Relaxed structures from a DFT study of Hf on Si's site at the antiphase boundary on (110) in SiC (F-43m)

They can include metastable forms and reference structures, such as a clean host or a free molecule. Learned potentials proposed many of the starting structures, and made any amorphous part.

A guest at one site (C176HfSi175), relaxed in r2SCAN:
352
Lattice="6.1609 -8.7129 0 6.1609 8.7129 0 0 0 34.0665" pbc="T T T"
Si 4.581 -6.318 0.672
Hf 7.701 -6.332 0.668
C 6.001 -5.121 0.679
Si 1.54 -1.968 0.671
Si 4.616 -1.966 0.671
Si 7.701 -1.972 0.672
Si 10.786 -1.966 0.671
C 3.078 -0.876 0.678
C 6.161 -0.882 0.678
C 9.242 -0.882 0.678
Si 4.66 2.395 0.672
Si 7.701 2.385 0.672
C 6.186 3.48 0.678
C 9.216 3.48 0.678
C 3.24 3.592 0.679
C 6.163 7.837 0.678
Si 3.075 -4.141 2.228
Si 6.133 -4.116 2.241
Si 9.269 -4.116 2.241
C 7.701 -3.058 2.211
C 4.603 -3.032 2.227
Si 6.162 0.206 2.227
Si 9.24 0.206 2.227
C 4.621 1.297 2.21
C 7.701 1.296 2.208
C 10.781 1.297 2.209
Si 6.166 4.572 2.228
C 4.638 5.68 2.227
C 7.701 5.663 2.212
Si 6.147 -8.534 2.259
Si 3.094 0.179 2.259
C 1.54 1.182 2.375
Si 4.62 -6.327 3.745
Si 7.701 -1.97 3.748
Si 4.621 2.386 3.745
Si 7.701 2.386 3.743
Si 7.701 -6.337 3.793
C 6.161 -5.24 3.783
Si 1.54 -1.973 3.756
Si 4.621 -1.971 3.765
Si 10.782 -1.971 3.765
C 3.091 -0.9 3.811
C 6.161 -0.884 3.784
C 9.241 -0.884 3.784
C 3.081 3.473 3.783
C 6.161 3.474 3.779
C 9.241 3.474 3.779
C 6.15 7.813 3.811
Si 6.161 -8.501 5.35
Si 3.082 -4.148 5.337
Si 6.163 -4.148 5.342
Si 9.24 -4.148 5.342
C 4.625 -3.07 5.27
C 7.701 -3.064 5.262
Si 3.08 0.212 5.35
Si 6.161 0.214 5.335
Si 9.241 0.214 5.335
C 1.54 1.296 5.306
C 4.62 1.295 5.261
C 7.701 1.296 5.259
C 10.782 1.295 5.261
Si 6.16 4.565 5.337
C 4.616 5.643 5.27
C 7.701 5.645 5.265
Si 4.621 -6.339 6.788
Si 7.701 -6.336 6.815
Si 1.54 -1.983 6.789
Si 4.622 -1.984 6.79
Si 7.701 -1.981 6.786
Si 10.78 -1.984 6.79
Si 4.62 2.374 6.788
Si 7.701 2.374 6.785
C 6.162 -5.245 6.924
C 3.082 -0.891 6.923
C 6.161 -0.887 6.915
C 9.241 -0.887 6.915
C 3.079 3.468 6.924
C 6.161 3.466 6.917
C 9.242 3.466 6.917
C 6.16 7.822 6.923
C 6.161 -4.556 8.407
C 3.081 -0.203 8.408
C 6.161 -0.201 8.402
C 9.241 -0.201 8.402
C 3.08 4.157 8.407
C 6.161 4.155 8.402
C 9.242 4.155 8.402
C 6.161 8.51 8.408
Si 4.621 -3.464 8.536
Si 7.701 -3.462 8.534
Si 1.54 0.891 8.546
Si 4.62 0.892 8.533
Si 7.701 0.892 8.532
Si 10.782 0.892 8.533
Si 4.62 5.249 8.536
Si 7.701 5.248 8.533
Si 6.161 -5.657 9.986
Si 3.08 -1.302 9.985
Si 6.161 -1.301 9.982
Si 9.242 -1.301 9.982
Si 3.08 3.056 9.986
Si 6.161 3.055 9.982
Si 9.242 3.055 9.982
Si 6.161 7.411 9.985
C 4.621 -2.382 10.059
C 7.701 -2.381 10.057
C 1.54 1.975 10.066
C 4.62 1.974 10.057
C 7.701 1.974 10.055
C 10.782 1.974 10.057
C 4.621 6.331 10.059
C 7.701 6.33 10.057
C 6.161 -4.56 11.535
C 3.08 -0.204 11.535
C 6.161 -0.204 11.533
C 9.241 -0.204 11.533
C 3.08 4.153 11.535
C 6.161 4.152 11.533
C 9.241 4.152 11.533
C 6.161 8.508 11.535
Si 4.621 -3.474 11.57
Si 7.701 -3.474 11.57
Si 1.54 0.882 11.574
Si 4.62 0.882 11.569
Si 7.701 0.883 11.568
Si 10.782 0.882 11.569
Si 4.621 5.239 11.57
Si 7.701 5.238 11.569
Si 6.161 -5.654 13.086
C 4.621 -2.385 13.101
C 7.701 -2.384 13.101
Si 3.08 -1.298 13.085
Si 6.161 -1.297 13.084
Si 9.241 -1.297 13.084
C 1.54 1.972 13.104
C 4.62 1.972 13.101
C 7.701 1.972 13.1
C 10.782 1.972 13.101
Si 3.08 3.059 13.086
Si 6.161 3.059 13.084
Si 9.241 3.059 13.084
C 4.621 6.328 13.101
C 7.701 6.328 13.101
Si 6.161 7.415 13.085
C 6.161 -4.562 14.627
Si 4.621 -3.473 14.634
Si 7.701 -3.473 14.634
C 3.08 -0.206 14.627
C 6.161 -0.206 14.626
C 9.241 -0.206 14.626
Si 1.54 0.883 14.635
Si 4.621 0.883 14.634
Si 7.701 0.883 14.633
Si 10.782 0.883 14.634
C 3.08 4.151 14.627
C 6.161 4.15 14.627
C 9.241 4.15 14.627
Si 4.621 5.24 14.634
Si 7.701 5.239 14.634
C 6.161 8.507 14.627
Si 6.161 -5.653 16.169
C 4.621 -2.385 16.169
C 7.701 -2.384 16.169
Si 3.08 -1.297 16.169
Si 6.161 -1.296 16.169
Si 9.241 -1.296 16.169
C 1.54 1.972 16.17
C 4.621 1.972 16.169
C 7.701 1.972 16.169
C 10.782 1.972 16.169
Si 3.08 3.06 16.169
Si 6.161 3.06 16.169
Si 9.241 3.06 16.169
C 4.621 6.328 16.169
C 7.701 6.328 16.169
Si 6.161 7.416 16.169
C 6.161 -4.562 17.712
Si 4.621 -3.473 17.705
Si 7.701 -3.473 17.705
C 3.08 -0.206 17.712
C 6.161 -0.206 17.712
C 9.241 -0.206 17.712
Si 1.54 0.883 17.705
Si 4.621 0.883 17.705
Si 7.701 0.883 17.705
Si 10.782 0.883 17.705
C 3.08 4.151 17.712
C 6.161 4.15 17.712
C 9.241 4.15 17.712
Si 4.621 5.24 17.705
Si 7.701 5.239 17.705
C 6.161 8.507 17.712
C 4.621 -2.385 19.237
C 7.701 -2.385 19.237
C 1.54 1.972 19.236
C 4.621 1.971 19.237
C 7.701 1.971 19.238
C 10.782 1.971 19.237
C 4.621 6.328 19.237
C 7.701 6.328 19.237
Si 6.161 -5.654 19.254
Si 3.08 -1.298 19.254
Si 6.161 -1.297 19.254
Si 9.241 -1.297 19.254
Si 3.08 3.059 19.254
Si 6.161 3.059 19.254
Si 9.241 3.059 19.254
Si 6.161 7.415 19.254
C 6.161 -4.561 20.804
Si 4.621 -3.474 20.769
Si 7.701 -3.474 20.769
C 3.08 -0.205 20.804
C 6.161 -0.204 20.805
C 9.241 -0.204 20.805
Si 1.54 0.882 20.767
Si 4.621 0.882 20.769
Si 7.701 0.882 20.769
Si 10.782 0.882 20.769
C 3.08 4.152 20.804
C 6.161 4.152 20.805
C 9.241 4.152 20.805
Si 4.621 5.239 20.769
Si 7.701 5.238 20.769
C 6.161 8.508 20.804
C 4.621 -2.382 22.28
C 7.701 -2.382 22.281
C 1.54 1.974 22.277
C 4.621 1.974 22.281
C 7.701 1.974 22.282
C 10.782 1.974 22.281
C 4.621 6.33 22.28
C 7.701 6.33 22.281
Si 6.161 -5.658 22.354
Si 3.08 -1.301 22.354
Si 6.161 -1.301 22.355
Si 9.241 -1.301 22.355
Si 3.08 3.055 22.354
Si 6.161 3.055 22.356
Si 9.241 3.055 22.356
Si 6.161 7.411 22.354
Si 4.621 -3.465 23.803
Si 7.701 -3.464 23.804
Si 1.54 0.892 23.799
Si 4.62 0.892 23.804
Si 7.701 0.892 23.805
Si 10.782 0.892 23.804
Si 4.62 5.248 23.803
Si 7.701 5.248 23.804
C 6.161 -4.558 23.932
C 3.08 -0.202 23.932
C 6.161 -0.201 23.935
C 9.241 -0.201 23.935
C 3.08 4.155 23.932
C 6.161 4.155 23.935
C 9.242 4.155 23.935
C 6.161 8.511 23.932
C 6.161 -5.245 25.417
C 3.081 -0.891 25.416
C 6.161 -0.889 25.42
C 9.241 -0.889 25.42
C 3.08 3.468 25.417
C 6.161 3.466 25.42
C 9.241 3.466 25.42
C 6.16 7.822 25.416
Si 4.621 -6.339 25.549
Si 7.701 -6.338 25.539
Si 1.54 -1.984 25.548
Si 4.621 -1.983 25.548
Si 7.701 -1.982 25.55
Si 10.781 -1.983 25.548
Si 4.62 2.374 25.549
Si 7.701 2.373 25.551
Si 6.161 -8.504 26.993
Si 3.081 -4.147 26.999
Si 6.161 -4.145 26.996
Si 9.241 -4.145 26.996
Si 3.08 0.209 26.993
Si 6.161 0.211 27
Si 9.241 0.211 27
Si 6.161 4.566 26.999
C 4.621 -3.065 27.07
C 7.701 -3.063 27.074
C 1.54 1.29 27.056
C 4.62 1.291 27.073
C 7.701 1.292 27.075
C 10.782 1.291 27.073
C 4.62 5.648 27.07
C 7.701 5.647 27.072
C 6.162 -5.243 28.544
C 3.081 -0.888 28.543
C 3.079 3.47 28.544
C 6.16 7.824 28.543
Si 4.621 -6.329 28.585
Si 7.701 -6.329 28.562
Si 1.54 -1.975 28.583
Si 4.622 -1.975 28.583
Si 7.701 -1.972 28.587
Si 10.78 -1.975 28.583
C 6.161 -0.885 28.552
C 9.241 -0.885 28.552
Si 4.62 2.384 28.585
Si 7.701 2.384 28.588
C 6.161 3.47 28.551
C 9.242 3.47 28.551
Si 6.161 -8.505 30.09
Si 3.082 -4.151 30.103
Si 6.163 -4.152 30.098
Si 9.239 -4.152 30.098
C 4.625 -3.068 30.112
C 7.701 -3.062 30.12
Si 3.08 0.207 30.09
Si 6.161 0.209 30.104
Si 9.241 0.209 30.104
C 1.54 1.297 30.077
C 4.62 1.297 30.12
C 7.701 1.298 30.123
C 10.782 1.297 30.12
Si 6.16 4.562 30.103
C 4.616 5.645 30.112
C 7.701 5.647 30.116
Si 7.701 -6.34 31.609
C 6.161 -5.239 31.649
Si 1.54 -1.975 31.646
Si 4.621 -1.973 31.638
Si 10.781 -1.973 31.638
C 3.092 -0.9 31.621
C 6.162 -0.883 31.647
C 9.241 -0.883 31.647
C 3.08 3.474 31.649
C 6.149 7.813 31.621
Si 4.62 -6.329 31.657
Si 7.701 -1.971 31.654
Si 4.621 2.384 31.657
Si 7.701 2.384 31.659
C 6.161 3.475 31.652
C 9.241 3.475 31.652
C 1.54 1.18 33.028
Si 6.147 -8.536 33.163
Si 3.075 -4.142 33.195
Si 6.133 -4.118 33.183
Si 9.269 -4.118 33.183
C 7.701 -3.058 33.197
C 4.603 -3.034 33.18
Si 3.094 0.177 33.163
Si 6.162 0.205 33.196
Si 9.24 0.205 33.196
C 4.621 1.296 33.197
C 7.701 1.295 33.198
C 10.781 1.296 33.197
Si 6.166 4.571 33.195
C 4.638 5.679 33.18
C 7.701 5.662 33.194

A guest at one site (C176HfSi175), relaxed in r2SCAN:
352
Lattice="6.1609 -8.7129 0 6.1609 8.7129 0 0 0 34.0665" pbc="T T T"
Si 4.621 -6.328 0.67
Si 7.701 -6.328 0.67
C 6.161 -5.239 0.676
Si 1.54 -1.972 0.67
Si 4.621 -1.972 0.67
Si 7.701 -1.972 0.67
Si 10.782 -1.972 0.67
C 3.081 -0.883 0.677
C 6.161 -0.883 0.677
C 9.242 -0.883 0.677
Si 4.621 2.385 0.67
Si 7.701 2.385 0.67
C 3.081 3.474 0.677
C 6.161 3.474 0.677
C 9.242 3.474 0.677
C 6.161 7.83 0.677
Si 6.161 -8.504 2.219
Si 3.081 -4.148 2.219
Si 6.161 -4.148 2.218
Si 9.241 -4.148 2.219
C 4.621 -3.06 2.202
C 7.701 -3.06 2.202
Si 3.081 0.209 2.219
Si 6.161 0.209 2.219
Si 9.242 0.209 2.219
C 1.54 1.296 2.202
C 4.621 1.296 2.203
C 7.701 1.296 2.203
C 10.782 1.296 2.202
Si 6.161 4.565 2.22
C 4.621 5.653 2.203
C 7.701 5.653 2.203
Si 4.621 -6.328 3.733
Si 7.701 -6.328 3.733
Si 1.541 -1.971 3.735
Si 4.621 -1.971 3.733
Si 7.701 -1.971 3.733
Si 10.782 -1.971 3.735
Si 4.621 2.386 3.735
Si 7.701 2.386 3.735
C 6.161 -5.241 3.767
C 3.081 -0.884 3.77
C 6.161 -0.884 3.77
C 9.242 -0.884 3.77
C 3.081 3.472 3.77
C 6.161 3.472 3.771
C 9.242 3.472 3.77
C 6.161 7.828 3.77
C 4.621 -3.062 5.245
C 7.701 -3.062 5.245
C 1.541 1.293 5.245
C 4.621 1.294 5.247
C 7.701 1.294 5.247
C 10.782 1.293 5.245
C 4.621 5.65 5.247
C 7.701 5.65 5.247
Si 6.161 -8.501 5.321
Si 3.081 -4.144 5.321
Si 6.161 -4.144 5.316
Si 9.241 -4.144 5.321
Si 3.081 0.212 5.32
Si 6.161 0.213 5.321
Si 9.242 0.212 5.32
Si 6.161 4.569 5.322
Si 4.622 -6.337 6.767
Si 7.701 -6.337 6.767
Si 1.541 -1.981 6.77
Si 4.621 -1.98 6.767
Si 7.702 -1.98 6.767
Si 10.782 -1.981 6.77
Si 4.621 2.376 6.771
Si 7.702 2.376 6.771
C 6.161 -5.243 6.89
C 3.081 -0.887 6.898
C 6.161 -0.887 6.9
C 9.242 -0.887 6.898
C 3.08 3.469 6.9
C 6.161 3.469 6.901
C 9.242 3.469 6.9
C 6.161 7.825 6.9
C 6.161 -4.556 8.37
C 3.08 -0.199 8.383
C 6.161 -0.198 8.384
C 9.242 -0.199 8.383
C 3.081 4.157 8.385
C 6.161 4.157 8.387
C 9.242 4.157 8.385
C 6.161 8.512 8.386
Si 4.621 -3.462 8.51
Si 7.702 -3.462 8.51
Si 1.54 0.893 8.513
Si 4.62 0.895 8.516
Si 7.702 0.895 8.516
Si 10.782 0.893 8.513
Si 4.621 5.25 8.517
Si 7.701 5.25 8.517
Si 6.161 -5.656 9.941
C 4.62 -2.378 10.032
C 7.702 -2.378 10.032
Si 3.079 -1.298 9.962
Si 6.161 -1.298 9.962
Si 9.243 -1.298 9.962
C 1.539 1.976 10.034
C 4.621 1.976 10.04
C 7.702 1.976 10.04
C 10.783 1.976 10.034
Si 3.08 3.057 9.965
Si 6.161 3.057 9.967
Si 9.242 3.057 9.965
C 4.621 6.331 10.042
C 7.702 6.331 10.042
Si 6.161 7.412 9.966
C 6.161 -4.561 11.474
Si 4.621 -3.473 11.541
Si 7.701 -3.473 11.54
C 3.076 -0.197 11.51
C 6.161 -0.2 11.514
C 9.246 -0.197 11.51
Si 1.539 0.886 11.548
Si 10.784 0.886 11.548
C 3.08 4.151 11.518
C 6.161 4.15 11.521
C 9.242 4.151 11.518
C 6.161 8.51 11.518
Si 4.62 0.885 11.553
Si 7.703 0.885 11.553
Si 4.621 5.238 11.555
Si 7.701 5.238 11.555
Si 6.161 -5.643 13.022
C 4.609 -2.368 13.061
C 7.713 -2.368 13.061
Si 3.08 -1.296 13.054
Si 6.161 -1.294 13.062
Si 9.242 -1.297 13.054
C 1.54 1.97 13.088
C 4.621 1.969 13.092
C 7.701 1.969 13.092
C 10.782 1.97 13.088
Si 3.081 3.059 13.073
Si 6.161 3.059 13.076
Si 9.242 3.059 13.073
C 4.621 6.327 13.087
C 7.701 6.327 13.087
Si 6.161 7.414 13.071
C 6.161 -4.45 14.446
Si 4.608 -3.444 14.592
Si 7.715 -3.444 14.592
C 3.098 -0.232 14.603
C 6.161 -0.215 14.618
C 9.225 -0.232 14.603
Si 1.567 0.852 14.612
Si 4.626 0.876 14.625
Si 7.697 0.876 14.625
Si 10.755 0.852 14.612
C 3.081 4.15 14.62
C 9.242 4.15 14.62
C 6.161 4.151 14.621
Si 4.622 5.242 14.626
Si 7.7 5.242 14.626
C 6.161 8.504 14.619
Hf 6.161 -5.641 16.168
C 4.624 -2.394 16.168
C 7.698 -2.394 16.168
Si 3.085 -1.303 16.168
Si 6.161 -1.301 16.168
Si 9.237 -1.303 16.168
C 1.696 1.855 16.168
C 10.626 1.855 16.168
C 4.646 1.965 16.168
C 7.677 1.965 16.168
Si 3.119 3.049 16.168
Si 9.203 3.049 16.168
Si 6.161 3.059 16.168
C 4.621 6.327 16.168
C 7.702 6.327 16.168
Si 6.161 7.416 16.168
Si 4.608 -3.444 17.744
Si 7.715 -3.444 17.744
C 3.098 -0.232 17.733
C 6.161 -0.216 17.718
C 9.225 -0.232 17.733
Si 1.567 0.852 17.724
Si 4.626 0.876 17.711
Si 7.697 0.876 17.711
Si 10.755 0.852 17.724
C 3.081 4.15 17.716
C 9.242 4.15 17.716
C 6.161 4.151 17.715
Si 4.622 5.242 17.71
Si 7.7 5.242 17.71
C 6.161 8.504 17.717
C 6.161 -4.45 17.89
C 1.54 1.97 19.248
C 4.621 1.969 19.244
C 7.701 1.969 19.244
C 10.783 1.97 19.248
C 4.622 6.327 19.249
C 7.701 6.327 19.249
Si 6.161 -5.643 19.313
C 4.609 -2.368 19.275
C 7.713 -2.368 19.275
Si 3.08 -1.296 19.282
Si 6.161 -1.294 19.274
Si 9.243 -1.297 19.282
Si 3.081 3.058 19.263
Si 6.161 3.059 19.26
Si 9.242 3.058 19.263
Si 6.161 7.414 19.265
Si 4.621 -3.473 20.795
Si 7.701 -3.473 20.796
C 3.077 -0.197 20.826
C 6.161 -0.2 20.822
C 9.246 -0.197 20.826
Si 1.539 0.886 20.788
Si 4.62 0.885 20.783
Si 7.703 0.885 20.783
Si 10.784 0.886 20.788
C 3.08 4.151 20.818
C 6.161 4.15 20.815
C 9.242 4.151 20.818
Si 4.621 5.238 20.781
Si 7.701 5.238 20.781
C 6.161 8.509 20.818
C 6.161 -4.561 20.862
C 4.62 -2.378 22.304
C 7.702 -2.378 22.304
C 1.539 1.976 22.302
C 4.621 1.976 22.296
C 7.702 1.976 22.296
C 10.783 1.976 22.302
C 4.621 6.331 22.294
C 7.702 6.331 22.294
Si 6.161 -5.656 22.395
Si 3.079 -1.298 22.374
Si 6.161 -1.298 22.374
Si 9.243 -1.298 22.374
Si 3.08 3.056 22.371
Si 6.161 3.057 22.369
Si 9.242 3.056 22.371
Si 6.161 7.412 22.369
Si 4.621 -3.462 23.826
Si 7.702 -3.462 23.826
Si 1.54 0.893 23.823
Si 4.62 0.894 23.82
Si 7.702 0.894 23.82
Si 10.782 0.893 23.823
Si 4.621 5.25 23.819
Si 7.701 5.25 23.819
C 6.161 4.157 23.949
C 6.161 8.512 23.95
C 6.161 -4.556 23.966
C 3.08 -0.2 23.953
C 6.161 -0.198 23.952
C 9.242 -0.2 23.953
C 3.081 4.157 23.95
C 9.242 4.157 23.95
C 6.161 -5.244 25.446
C 3.081 -0.887 25.438
C 6.161 -0.887 25.436
C 9.242 -0.887 25.438
C 3.08 3.469 25.436
C 6.161 3.469 25.435
C 9.242 3.469 25.436
C 6.161 7.825 25.436
Si 4.622 -6.338 25.569
Si 7.701 -6.338 25.569
Si 1.541 -1.981 25.566
Si 4.621 -1.98 25.569
Si 7.702 -1.98 25.569
Si 10.782 -1.981 25.566
Si 4.621 2.376 25.565
Si 7.702 2.376 25.565
Si 6.161 -8.501 27.015
Si 3.081 -4.144 27.015
Si 6.161 -4.144 27.02
Si 9.241 -4.144 27.015
Si 3.081 0.212 27.016
Si 6.161 0.213 27.015
Si 9.242 0.212 27.016
Si 6.161 4.569 27.014
C 4.621 -3.062 27.091
C 7.701 -3.062 27.091
C 1.541 1.293 27.091
C 4.621 1.294 27.089
C 7.701 1.294 27.089
C 10.782 1.293 27.091
C 4.621 5.65 27.089
C 7.701 5.65 27.089
Si 4.621 -6.328 28.602
Si 7.701 -6.328 28.602
C 6.161 -5.241 28.569
Si 1.541 -1.971 28.601
Si 4.621 -1.971 28.602
Si 7.701 -1.971 28.602
Si 10.782 -1.971 28.601
C 3.081 -0.884 28.566
C 6.161 -0.884 28.566
C 9.242 -0.884 28.566
Si 4.621 2.386 28.601
Si 7.701 2.386 28.601
C 3.081 3.472 28.566
C 6.161 3.472 28.565
C 9.242 3.472 28.566
C 6.161 7.828 28.565
Si 6.161 -8.504 30.117
Si 3.081 -4.148 30.116
Si 6.161 -4.148 30.118
Si 9.241 -4.148 30.116
C 4.621 -3.06 30.134
C 7.701 -3.06 30.134
Si 3.081 0.209 30.117
Si 6.161 0.209 30.116
Si 9.242 0.209 30.117
C 1.54 1.296 30.134
C 4.621 1.296 30.133
C 7.701 1.296 30.133
C 10.782 1.296 30.134
Si 6.161 4.565 30.116
C 4.621 5.652 30.133
C 7.701 5.652 30.133
Si 4.621 -6.328 31.666
Si 7.701 -6.328 31.666
C 6.161 -5.239 31.659
Si 1.54 -1.972 31.666
Si 4.621 -1.972 31.666
Si 7.701 -1.972 31.666
Si 10.782 -1.972 31.666
C 3.081 -0.883 31.659
C 6.161 -0.883 31.659
C 9.242 -0.883 31.659
Si 4.621 2.385 31.666
Si 7.701 2.385 31.666
C 3.081 3.474 31.659
C 6.161 3.474 31.659
C 9.242 3.474 31.659
C 6.161 7.83 31.659
Si 6.161 -8.505 33.201
Si 3.081 -4.149 33.201
Si 6.161 -4.149 33.201
Si 9.241 -4.149 33.201
C 4.621 -3.06 33.201
C 7.701 -3.06 33.201
Si 3.081 0.208 33.201
Si 6.161 0.208 33.201
Si 9.242 0.208 33.201
C 1.54 1.296 33.201
C 4.621 1.296 33.201
C 7.701 1.296 33.201
C 10.782 1.296 33.201
Si 6.161 4.564 33.201
C 4.621 5.652 33.201
C 7.701 5.652 33.201
